Relaxed structures from a DFT study of WF6 adsorbed on bare α-quartz SiO2(0001), closed by siloxane bridges

They can include metastable forms and reference structures, such as a clean host or a free molecule. Learned potentials proposed many of the starting structures, and made any amorphous part.

A slab (F6H14O77Si35W), relaxed in r2SCAN+rVV10 with the first 56 atoms held:
133
Lattice="12.8783 0 0 -6.4392 11.153 0 0 0 29" pbc="T T F"
O 4.898 0.035 5
H 0.004 0.703 5.009
O 0.299 1.628 5
H 8.283 2.296 5.009
O 8.578 3.221 5
H 3.683 3.89 5.009
O 3.978 4.815 5
H -0.916 5.483 5.009
O -0.621 6.408 5
H 7.363 7.076 5.009
O 7.658 8.001 5
H 2.764 8.669 5.009
O 3.058 9.595 5
H -1.836 10.263 5.009
H 6.634 0.006 5.192
H 2.035 1.599 5.192
H 10.314 3.192 5.192
H 5.714 4.786 5.192
H 1.115 6.379 5.192
H -3.485 7.972 5.192
H 4.794 9.565 5.192
O 7.541 0.274 5.441
O 2.942 1.867 5.441
O -1.658 3.46 5.441
O 6.621 5.053 5.441
O 2.022 6.647 5.441
O -2.578 8.24 5.441
O 5.701 9.833 5.441
Si 4.106 0.968 6.098
Si -0.493 2.562 6.098
Si 7.786 4.155 6.098
Si 3.187 5.748 6.098
Si -1.413 7.341 6.098
Si 6.866 8.935 6.098
Si 2.267 10.528 6.098
O 9.677 0.513 6.697
O 5.077 2.107 6.697
O 0.478 3.7 6.697
O 8.757 5.293 6.697
O 4.157 6.887 6.697
O -0.442 8.48 6.697
O -5.042 10.073 6.697
O -0.869 1.538 7.291
O 7.41 3.131 7.291
O 2.81 4.724 7.291
O -1.789 6.317 7.291
O 6.49 7.911 7.291
O 1.891 9.504 7.291
O -2.709 11.097 7.291
Si 10.744 0.739 7.89
Si 6.144 2.333 7.89
Si 1.545 3.926 7.89
Si -3.054 5.519 7.89
Si 5.224 7.113 7.89
Si 0.625 8.706 7.89
Si -3.974 10.299 7.89
O 6.543 0.88 8.457
O 1.943 2.473 8.457
O 10.222 4.066 8.456
O 5.627 5.66 8.455
O 1.027 7.252 8.452
O -3.575 8.846 8.457
O 4.708 10.44 8.456
O 10.149 1.572 9.132
O 5.556 3.168 9.134
O 0.955 4.761 9.134
O -3.643 6.354 9.135
O 4.637 7.948 9.135
O 0.036 9.54 9.135
O -4.567 11.133 9.133
Si 1.861 1.48 9.718
Si 10.137 3.072 9.716
Si 5.544 4.669 9.717
Si 0.943 6.263 9.715
Si -3.657 7.854 9.719
Si 4.625 9.449 9.719
Si 0.023 11.041 9.719
O 7.706 0.243 10.689
O 0.552 1.587 10.672
O 3.106 1.83 10.687
O 8.826 3.179 10.667
O -1.496 3.42 10.686
O 4.23 4.778 10.664
O 6.785 5.024 10.69
O -0.37 6.374 10.663
O 2.185 6.619 10.686
O 7.909 7.958 10.669
O -2.414 8.212 10.689
O 3.312 9.556 10.668
O 5.868 9.805 10.69
O -1.288 11.144 10.67
Si 7.834 0.317 12.304
Si 0.512 1.436 12.297
Si 3.237 1.909 12.301
Si 8.786 3.026 12.292
Si -1.367 3.503 12.3
Si 4.189 4.617 12.288
Si 6.91 5.098 12.306
Si -0.412 6.213 12.287
Si 2.313 6.691 12.301
Si 7.867 7.806 12.294
Si -2.287 8.284 12.305
Si 3.27 9.398 12.292
Si 5.994 9.88 12.305
Si -1.33 10.991 12.295
O 8.864 1.475 12.707
O 4.273 3.064 12.692
O -0.335 4.661 12.69
O 7.941 6.255 12.711
O 3.348 7.845 12.701
O -1.254 9.439 12.71
O -5.853 11.036 12.711
O 2.837 5.268 12.843
O 3.763 0.493 12.856
O 6.38 0.595 12.936
O -0.835 2.091 12.859
O 1.785 2.193 12.937
O 7.44 3.682 12.856
O 10.058 3.784 12.931
O 5.455 5.378 12.935
O -1.758 6.867 12.853
O 0.859 6.967 12.934
O 6.521 8.463 12.856
O -3.74 8.563 12.936
O 1.923 10.053 12.854
O 4.539 10.158 12.935
F 1.052 4.534 15.293
F 3.626 4.138 15.458
F 2.67 6.566 15.489
W 2.373 5.034 16.466
F 2.078 3.508 17.447
F 1.131 5.928 17.483
F 3.691 5.537 17.645

A slab (F6H14O77Si35W), relaxed in r2SCAN+rVV10 with the first 56 atoms held:
133
Lattice="12.8783 0 0 -6.4392 11.153 0 0 0 29" pbc="T T F"
O 4.898 0.035 5
H 0.004 0.703 5.009
O 0.299 1.628 5
H 8.283 2.296 5.009
O 8.578 3.221 5
H 3.683 3.89 5.009
O 3.978 4.815 5
H -0.916 5.483 5.009
O -0.621 6.408 5
H 7.363 7.076 5.009
O 7.658 8.001 5
H 2.764 8.669 5.009
O 3.058 9.595 5
H -1.836 10.263 5.009
H 6.634 0.006 5.192
H 2.035 1.599 5.192
H 10.314 3.192 5.192
H 5.714 4.786 5.192
H 1.115 6.379 5.192
H -3.485 7.972 5.192
H 4.794 9.565 5.192
O 7.541 0.274 5.441
O 2.942 1.867 5.441
O -1.658 3.46 5.441
O 6.621 5.053 5.441
O 2.022 6.647 5.441
O -2.578 8.24 5.441
O 5.701 9.833 5.441
Si 4.106 0.968 6.098
Si -0.493 2.562 6.098
Si 7.786 4.155 6.098
Si 3.187 5.748 6.098
Si -1.413 7.341 6.098
Si 6.866 8.935 6.098
Si 2.267 10.528 6.098
O 9.677 0.513 6.697
O 5.077 2.107 6.697
O 0.478 3.7 6.697
O 8.757 5.293 6.697
O 4.157 6.887 6.697
O -0.442 8.48 6.697
O -5.042 10.073 6.697
O -0.869 1.538 7.291
O 7.41 3.131 7.291
O 2.81 4.724 7.291
O -1.789 6.317 7.291
O 6.49 7.911 7.291
O 1.891 9.504 7.291
O -2.709 11.097 7.291
Si 10.744 0.739 7.89
Si 6.144 2.333 7.89
Si 1.545 3.926 7.89
Si -3.054 5.519 7.89
Si 5.224 7.113 7.89
Si 0.625 8.706 7.89
Si -3.974 10.299 7.89
O 6.543 0.881 8.459
O 1.95 2.473 8.452
O 10.224 4.065 8.454
O 5.625 5.661 8.457
O 1.024 7.253 8.458
O -3.575 8.846 8.457
O 4.702 10.439 8.456
O 10.156 1.574 9.136
O 5.555 3.168 9.134
O 0.959 4.76 9.136
O -3.642 6.353 9.135
O 4.628 7.946 9.132
O 0.033 9.54 9.133
O -4.563 11.134 9.134
Si 1.866 1.483 9.715
Si 10.142 3.076 9.717
Si 5.542 4.669 9.719
Si 0.945 6.261 9.72
Si -3.655 7.854 9.72
Si 4.619 9.446 9.717
Si 0.02 11.04 9.719
O 7.704 0.236 10.69
O 0.551 1.595 10.659
O 3.107 1.836 10.688
O 8.829 3.183 10.666
O -1.495 3.436 10.688
O 4.23 4.774 10.668
O 6.785 5.024 10.689
O -0.367 6.365 10.67
O 2.188 6.62 10.69
O 7.912 7.958 10.67
O -2.411 8.208 10.69
O 3.311 9.556 10.672
O 5.866 9.794 10.684
O -1.292 11.146 10.669
Si 7.832 0.317 12.305
Si 0.511 1.431 12.283
Si 3.232 1.912 12.304
Si 8.786 3.026 12.29
Si -1.367 3.505 12.303
Si 4.188 4.621 12.293
Si 6.912 5.098 12.305
Si -0.409 6.21 12.295
Si 2.315 6.695 12.306
Si 7.87 7.804 12.295
Si -2.284 8.283 12.305
Si 3.273 9.403 12.298
Si 5.998 9.875 12.297
Si -1.333 10.993 12.294
O 8.862 1.475 12.7
O 4.263 3.069 12.708
O -0.333 4.658 12.708
O 7.945 6.253 12.709
O 3.346 7.851 12.711
O -1.255 9.441 12.709
O -5.843 11.031 12.684
O -0.842 2.08 12.84
O 3.76 0.497 12.856
O 6.378 0.597 12.935
O 1.776 2.194 12.929
O 7.44 3.681 12.854
O 10.058 3.78 12.936
O 2.842 5.278 12.856
O 5.459 5.378 12.935
O -1.756 6.866 12.856
O 0.86 6.971 12.936
O 6.524 8.461 12.856
O -3.738 8.562 12.936
O 1.927 10.058 12.862
O 4.548 10.16 12.935
F 10.403 1.16 15.269
F 0.125 0.965 15.407
F -1.022 3.309 15.511
W 11.691 1.732 16.446
F 11.532 0.161 17.387
F 10.391 2.492 17.499
F 0.096 2.309 17.63

A slab (F6H14O77Si35W), relaxed in r2SCAN+rVV10 with the first 56 atoms held:
133
Lattice="12.8783 0 0 -6.4392 11.153 0 0 0 29" pbc="T T F"
O 4.898 0.035 5
H 0.004 0.703 5.009
O 0.299 1.628 5
H 8.283 2.296 5.009
O 8.578 3.221 5
H 3.683 3.89 5.009
O 3.978 4.815 5
H -0.916 5.483 5.009
O -0.621 6.408 5
H 7.363 7.076 5.009
O 7.658 8.001 5
H 2.764 8.669 5.009
O 3.058 9.595 5
H -1.836 10.263 5.009
H 6.634 0.006 5.192
H 2.035 1.599 5.192
H 10.314 3.192 5.192
H 5.714 4.786 5.192
H 1.115 6.379 5.192
H -3.485 7.972 5.192
H 4.794 9.565 5.192
O 7.541 0.274 5.441
O 2.942 1.867 5.441
O -1.658 3.46 5.441
O 6.621 5.053 5.441
O 2.022 6.647 5.441
O -2.578 8.24 5.441
O 5.701 9.833 5.441
Si 4.106 0.968 6.098
Si -0.493 2.562 6.098
Si 7.786 4.155 6.098
Si 3.187 5.748 6.098
Si -1.413 7.341 6.098
Si 6.866 8.935 6.098
Si 2.267 10.528 6.098
O 9.677 0.513 6.697
O 5.077 2.107 6.697
O 0.478 3.7 6.697
O 8.757 5.293 6.697
O 4.157 6.887 6.697
O -0.442 8.48 6.697
O -5.042 10.073 6.697
O -0.869 1.538 7.291
O 7.41 3.131 7.291
O 2.81 4.724 7.291
O -1.789 6.317 7.291
O 6.49 7.911 7.291
O 1.891 9.504 7.291
O -2.709 11.097 7.291
Si 10.744 0.739 7.89
Si 6.144 2.333 7.89
Si 1.545 3.926 7.89
Si -3.054 5.519 7.89
Si 5.224 7.113 7.89
Si 0.625 8.706 7.89
Si -3.974 10.299 7.89
O 6.543 0.881 8.46
O 1.946 2.473 8.454
O 10.223 4.066 8.457
O 5.628 5.661 8.456
O 1.028 7.254 8.456
O -3.573 8.847 8.457
O 4.705 10.44 8.457
O 10.15 1.573 9.133
O 5.553 3.169 9.133
O 0.955 4.761 9.134
O -3.643 6.354 9.134
O 4.631 7.946 9.133
O 0.035 9.541 9.134
O -4.568 11.132 9.132
Si 1.861 1.48 9.714
Si 10.139 3.073 9.718
Si 5.543 4.67 9.717
Si 0.944 6.262 9.718
Si -3.656 7.855 9.719
Si 4.621 9.447 9.718
Si 0.023 11.041 9.72
O 7.706 0.242 10.691
O 0.548 1.589 10.662
O 3.108 1.829 10.682
O 8.828 3.18 10.669
O -1.495 3.423 10.687
O 4.229 4.782 10.665
O 6.786 5.02 10.689
O -0.37 6.375 10.664
O 2.186 6.614 10.691
O 7.91 7.959 10.668
O -2.414 8.212 10.69
O 3.309 9.553 10.669
O 5.865 9.799 10.687
O -1.288 11.145 10.672
Si 7.833 0.318 12.306
Si 0.509 1.433 12.286
Si 3.238 1.912 12.296
Si 8.789 3.026 12.294
Si -1.365 3.504 12.302
Si 4.189 4.622 12.289
Si 6.913 5.097 12.304
Si -0.412 6.215 12.289
Si 2.313 6.69 12.306
Si 7.867 7.806 12.294
Si -2.287 8.285 12.305
Si 3.269 9.399 12.294
Si 5.994 9.877 12.302
Si -1.331 10.993 12.297
O 8.865 1.475 12.708
O 4.273 3.068 12.69
O -0.332 4.662 12.692
O 7.945 6.254 12.707
O 3.345 7.847 12.708
O -1.256 9.441 12.712
O -5.849 11.034 12.696
O 3.761 0.498 12.857
O 6.38 0.597 12.937
O -0.834 2.09 12.857
O 1.781 2.198 12.919
O 7.442 3.682 12.857
O 10.061 3.783 12.934
O 2.842 5.273 12.857
O 5.459 5.379 12.933
O -1.759 6.868 12.853
O 0.859 6.97 12.935
O 6.521 8.461 12.855
O -3.741 8.564 12.936
O 1.923 10.055 12.856
O 4.541 10.159 12.933
F 0.674 3.73 15.329
F 0.889 1.145 15.516
F 3.044 2.63 15.5
W 1.498 2.578 16.498
F -0.028 2.523 17.52
F 2.099 4.009 17.482
F 2.311 1.42 17.673
